Relaxed point defects in ZnBeSe2 (Pmn21)

Each is one defect in a periodic cell, named by the atoms that it adds and removes. Nearby atoms may have rearranged, and its site needn't be the most stable one. Unless it was free, the lattice is the bulk crystal's, which may come from another functional.

Be in place of one Se atom (Be25Se47Zn24, charge +1, atomic moments summing to 0.5 μB), relaxed in r2SCAN:
96
Lattice="-7.6068 0 6.2836 7.6068 0 6.2836 0 19.9491 0" pbc="T T T"
Zn -0.322 0.678 0.477
Be -1.674 1.694 2.159
Se -1.903 4.004 2.16
Se 0.026 13.868 2.229
Se 1.833 4.07 2.259
Se -1.89 10.362 2.254
Se 1.908 10.356 2.254
Se 1.939 16.905 2.423
Se -1.797 17.076 2.443
Se -0.007 7.239 2.454
Zn -1.442 19.498 2.982
Be 1.884 6.162 3.129
Be 0.005 9.409 3.107
Zn 1.926 12.649 3.142
Zn -1.88 12.655 3.136
Be 0.019 15.904 3.128
Be -3.741 15.978 3.131
Zn 3.789 2.971 3.155
Be -1.877 6.223 3.178
Zn 2.238 19.098 3.248
Zn 0.06 2.736 3.275
Se -5.71 6.055 5.388
Se -1.896 6.064 5.392
Se 1.908 6.071 5.376
Se 5.709 6.071 5.371
Se -3.788 9.563 5.396
Se 0.012 9.567 5.397
Se 3.817 9.568 5.395
Se -3.776 15.824 5.365
Se 0.029 15.787 5.372
Se 3.814 15.787 5.369
Se -1.9 19.322 5.419
Se 5.64 19.262 5.534
Se -3.82 2.975 5.612
Se 3.778 2.971 5.572
Se -5.677 12.674 5.598
Se -1.884 12.672 5.596
Se 1.923 12.665 5.603
Se 5.725 12.667 5.599
Se 1.827 19.321 5.553
Se 0.008 2.978 5.659
Se -5.897 19.397 5.766
Zn -3.83 0.598 6.205
Be 5.705 4.009 6.18
Be -5.686 10.525 6.244
Be -1.889 10.523 6.246
Be 1.918 10.52 6.246
Be 5.72 10.522 6.244
Zn -0.088 0.645 6.325
Zn 3.766 0.632 6.26
Be -5.744 4.01 6.288
Be -1.913 4.024 6.275
Be 1.909 4.044 6.279
Zn -3.814 7.287 6.288
Zn 0.017 7.292 6.292
Zn 3.816 7.292 6.275
Be 0.021 13.731 6.263
Be 3.825 13.737 6.264
Be -3.779 13.751 6.254
Zn -5.694 17.007 6.261
Zn -1.862 17.009 6.266
Zn 1.917 16.98 6.313
Zn 5.721 16.952 6.298
Se -1.912 4.144 8.521
Se 1.855 4.172 8.522
Se -1.892 10.361 8.538
Se 1.927 10.368 8.54
Se -3.773 13.856 8.51
Se 0.038 13.869 8.515
Se 3.849 13.919 8.518
Se -3.796 0.649 8.644
Se 0.055 0.641 8.714
Se 3.901 0.683 8.707
Se -3.816 7.242 8.741
Se 3.829 7.23 8.743
Se 0.002 7.276 8.746
Se -1.864 16.979 8.704
Se 1.954 17.025 8.757
Be -1.904 6.204 9.403
Be 1.896 6.213 9.421
Be -3.8 9.403 9.386
Be 0.013 9.425 9.387
Be 3.826 9.404 9.389
Zn -1.868 12.651 9.424
Zn 1.951 12.667 9.423
Be -3.741 15.886 9.402
Be 0.038 15.917 9.398
Zn -1.863 19.309 9.427
Zn -0.021 2.955 9.478
Zn 3.695 3.028 9.498
Zn 1.838 19.286 9.645
Se 0.022 15.786 11.64
Se 0.016 9.576 11.68
Se -0.01 2.929 11.899
Be 0.024 13.735 12.539
Zn 0.002 7.294 12.553

Be in place of one Se atom (Be25Se47Zn24, charge +3, atomic moments summing to 0.5 μB), loosely relaxed in r2SCAN:
96
Lattice="-7.6068 0 6.2836 7.6068 0 6.2836 0 19.9491 0" pbc="T T T"
Se -1.878 4.058 2.195
Se 0.021 13.825 2.24
Se 2.035 4.166 2.252
Se 1.929 10.347 2.261
Se -1.872 10.352 2.264
Se -1.861 16.874 2.411
Se 1.913 16.852 2.405
Se 0.041 7.248 2.47
Be 0.03 9.434 3.122
Be -3.778 9.454 3.12
Be -3.787 15.845 3.139
Be 1.979 6.249 3.155
Be -1.885 6.405 3.212
Zn -1.886 12.626 3.16
Zn 1.926 12.616 3.161
Be 0.027 15.822 3.157
Zn 2.247 18.998 3.241
Zn -3.878 3.048 3.303
Zn 0.108 3.439 3.324
Zn -2.217 19.014 3.261
Se -5.655 6.103 5.401
Se -1.867 6.082 5.4
Se 1.962 6.056 5.401
Se 5.735 6.137 5.38
Se -3.773 9.594 5.401
Se 0.028 9.568 5.403
Se 3.827 9.594 5.403
Se -3.802 15.786 5.371
Se 0.001 15.759 5.383
Se 3.79 15.752 5.363
Se 1.754 19.232 5.531
Se 5.663 19.209 5.537
Se 0.063 2.975 5.624
Se -5.685 12.659 5.61
Se -1.887 12.663 5.608
Se 1.916 12.654 5.609
Se 5.726 12.663 5.611
Se -1.963 19.286 5.573
Se 3.936 2.891 5.692
Se -3.746 2.979 5.66
Se -5.882 19.402 5.719
Zn 3.699 0.416 6.188
Be 5.86 4.143 6.173
Zn -3.871 0.628 6.286
Zn -0.08 0.646 6.264
Be -5.622 4.094 6.277
Be -1.854 4.062 6.295
Be 1.979 4.053 6.318
Zn -7.555 7.35 6.289
Zn 0.053 7.318 6.301
Zn -3.77 7.357 6.304
Zn 3.83 7.356 6.302
Be -5.679 10.523 6.261
Be -1.874 10.524 6.263
Be 1.923 10.521 6.26
Be 5.731 10.525 6.263
Be -7.582 13.698 6.272
Be -3.791 13.707 6.272
Be 0.014 13.693 6.272
Be 3.815 13.691 6.272
Zn -1.898 16.902 6.321
Zn 1.899 16.878 6.337
Zn 5.714 16.853 6.26
Zn -5.708 16.975 6.252
Zn 7.329 0.774 6.41
Be 5.339 2.021 7.526
Se -1.844 4.168 8.538
Se 1.934 4.184 8.534
Se -1.866 10.366 8.546
Se 1.927 10.363 8.545
Se -3.776 13.821 8.518
Se 3.817 13.839 8.521
Se 0.029 13.856 8.516
Se -3.849 0.65 8.712
Se -0.009 0.663 8.673
Se 3.882 0.7 8.668
Se -1.886 16.942 8.738
Se -3.756 7.29 8.755
Se 0.04 7.277 8.753
Se 3.829 7.281 8.757
Se 1.941 16.978 8.765
Zn 0.047 2.975 9.433
Be -1.859 6.253 9.412
Be 1.928 6.254 9.443
Be -3.768 9.446 9.401
Be 0.03 9.437 9.398
Zn -1.862 12.636 9.443
Zn 1.915 12.632 9.445
Be -3.768 15.829 9.402
Be 0.019 15.872 9.409
Zn -1.901 19.27 9.391
Zn -3.687 2.95 9.481
Zn 1.705 19.229 9.586
Se 0.028 15.755 11.642
Se 0.027 9.593 11.685
Se 0.098 3.041 11.868

Be in place of one Se atom (Be25Se47Zn24, charge -1, atomic moments summing to 0.6 μB), loosely relaxed in r2SCAN:
96
Lattice="-7.6068 0 6.2836 7.6068 0 6.2836 0 19.9491 0" pbc="T T T"
Zn 0.058 0.802 0.375
Se 1.892 4.145 2.21
Se -1.865 4.239 2.193
Se -1.897 10.374 2.247
Se 1.916 10.366 2.242
Se 0.014 13.809 2.238
Be -0.875 0.734 2.4
Se 0.021 7.288 2.428
Se -1.932 16.797 2.462
Se 1.841 17.009 2.49
Zn -0.004 2.711 2.921
Zn 1.07 19.502 3.045
Zn 3.78 2.899 3.125
Zn -3.701 2.958 3.12
Be -1.884 6.232 3.096
Be 1.905 6.178 3.097
Be 0.012 9.417 3.085
Zn 1.926 12.643 3.146
Zn -1.913 12.656 3.147
Be 0.016 15.846 3.118
Be 3.755 15.966 3.162
Zn -1.346 18.871 3.499
Se -5.681 6.099 5.348
Se 5.71 6.099 5.339
Se -1.887 6.074 5.354
Se 1.91 6.067 5.353
Se -3.795 9.585 5.377
Se 0.002 9.59 5.38
Se 3.807 9.584 5.376
Se -3.833 15.803 5.406
Se 0.001 15.803 5.396
Se 3.784 15.818 5.41
Se 0.029 2.964 5.515
Se 1.911 19.369 5.508
Se -3.783 2.975 5.564
Se 3.841 2.979 5.575
Se -5.708 12.674 5.603
Se -1.905 12.687 5.609
Se 1.898 12.679 5.606
Se 5.697 12.686 5.597
Se -5.743 19.381 5.59
Se 5.807 19.35 5.573
Se -1.914 19.287 5.782
Be -1.855 3.993 6.222
Be 1.912 3.991 6.226
Be -5.678 4.051 6.248
Be 5.728 4.059 6.25
Zn 0.009 7.287 6.248
Be -5.699 10.529 6.232
Be -1.901 10.539 6.238
Be 1.905 10.533 6.233
Be 5.704 10.538 6.235
Zn 3.864 0.621 6.297
Zn -3.779 7.289 6.261
Zn 3.805 7.287 6.252
Be -3.817 13.761 6.281
Be 0 13.765 6.277
Be 3.792 13.763 6.273
Zn 1.885 17.079 6.301
Zn 5.698 17.051 6.306
Zn -3.843 0.66 6.392
Zn 0.047 0.67 6.363
Zn -1.915 16.944 6.387
Zn -5.716 17.053 6.357
Se -1.894 4.107 8.486
Se 1.95 4.121 8.488
Se -1.894 10.373 8.533
Se 1.894 10.368 8.528
Se 3.77 13.833 8.533
Se -3.811 13.899 8.536
Se -0.006 13.908 8.532
Se 4.315 0.621 8.727
Se 0.01 7.249 8.709
Se -3.787 7.258 8.717
Se 3.807 7.287 8.715
Se -4.082 0.573 8.78
Se 0.082 0.628 8.763
Se -1.921 16.982 8.803
Se 1.925 17.013 8.753
Zn 0.036 2.965 9.433
Be -1.891 6.162 9.368
Be 1.926 6.177 9.373
Be -3.795 9.4 9.367
Be 0.004 9.394 9.369
Be 3.803 9.417 9.366
Zn 1.865 12.647 9.429
Zn -1.907 12.672 9.418
Be 3.763 15.872 9.438
Be -0.002 15.966 9.453
Zn -1.999 19.38 9.453
Zn 2.11 19.373 9.476
Se 0.001 9.587 11.662
Se 0.005 15.81 11.693
Se 0.035 3.039 11.842
Zn 0.009 7.29 12.533
Be -0.001 13.751 12.548

Be in place of one Se atom (Be25Se47Zn24, charge -3, atomic moments summing to 0.5 μB), loosely relaxed in r2SCAN:
96
Lattice="-7.6068 0 6.2836 7.6068 0 6.2836 0 19.9491 0" pbc="T T T"
Zn 0.021 0.499 0.376
Se -1.836 4.244 2.244
Se 1.879 4.184 2.247
Se -1.9 10.368 2.243
Se 1.916 10.362 2.246
Se 0.007 13.811 2.225
Be -0.974 0.901 2.263
Se 0.017 7.305 2.453
Se -1.913 16.84 2.46
Se 1.888 16.97 2.493
Zn 0.977 0.251 2.845
Zn 0.044 2.634 3.145
Zn -3.684 2.944 3.141
Be -1.893 6.224 3.106
Be 1.911 6.182 3.112
Be 0.01 9.418 3.092
Zn -1.909 12.659 3.131
Zn 1.916 12.653 3.126
Be 0.044 15.883 3.093
Be 3.743 15.933 3.127
Zn 3.757 2.913 3.152
Zn -1.15 19.007 3.41
Se -5.683 6.093 5.378
Se -1.892 6.084 5.375
Se 1.923 6.079 5.377
Se 5.718 6.082 5.373
Se -3.797 9.585 5.389
Se 0.005 9.575 5.391
Se 3.807 9.582 5.388
Se -3.826 15.782 5.383
Se 0.003 15.793 5.377
Se 3.777 15.79 5.39
Se -5.724 19.301 5.487
Se 5.706 19.275 5.46
Se 1.893 19.38 5.458
Se -3.788 2.984 5.594
Se 3.833 2.976 5.606
Se -5.709 12.664 5.589
Se -1.899 12.676 5.597
Se 1.897 12.666 5.592
Se 5.7 12.677 5.591
Se 0.022 3.018 5.668
Se -1.933 19.286 5.721
Be -5.701 10.533 6.234
Be -1.895 10.54 6.232
Be 1.902 10.534 6.234
Be 5.706 10.541 6.23
Zn 3.819 0.567 6.335
Be -5.714 4.011 6.283
Be -1.877 4.001 6.295
Be 1.926 3.997 6.298
Be 5.756 4.002 6.297
Zn -7.595 7.272 6.275
Zn -3.781 7.282 6.28
Zn 0.015 7.264 6.269
Zn 3.821 7.277 6.275
Be -3.811 13.761 6.26
Be 0.004 13.778 6.262
Be 3.787 13.77 6.26
Zn -1.916 16.974 6.347
Zn 5.681 17.046 6.303
Zn 1.887 17.123 6.279
Zn -3.88 0.625 6.359
Zn 0.037 0.635 6.372
Zn -5.703 17.049 6.383
Se -1.912 4.141 8.541
Se 1.956 4.138 8.544
Se -1.889 10.364 8.527
Se 1.895 10.364 8.53
Se -3.797 13.849 8.515
Se 3.782 13.833 8.519
Se -0.005 13.885 8.519
Se -4.113 0.619 8.743
Se 4.256 0.642 8.722
Se -3.785 7.281 8.741
Se 0.012 7.258 8.735
Se 3.8 7.302 8.737
Se 1.912 16.995 8.729
Se -0.009 0.628 8.766
Se -1.923 16.94 8.764
Be -1.896 6.169 9.405
Be 1.926 6.171 9.406
Be -3.789 9.406 9.375
Be 0.004 9.392 9.375
Be 3.801 9.419 9.375
Zn -1.896 12.664 9.41
Zn 1.876 12.657 9.412
Be 3.778 15.907 9.413
Be 0.006 15.97 9.43
Zn -2.078 19.377 9.361
Zn 2.098 19.456 9.363
Zn 0.019 2.953 9.476
Se 0.004 9.577 11.672
Se 0.004 15.799 11.676
Se 0.031 2.981 11.872
Be 0 13.766 12.536
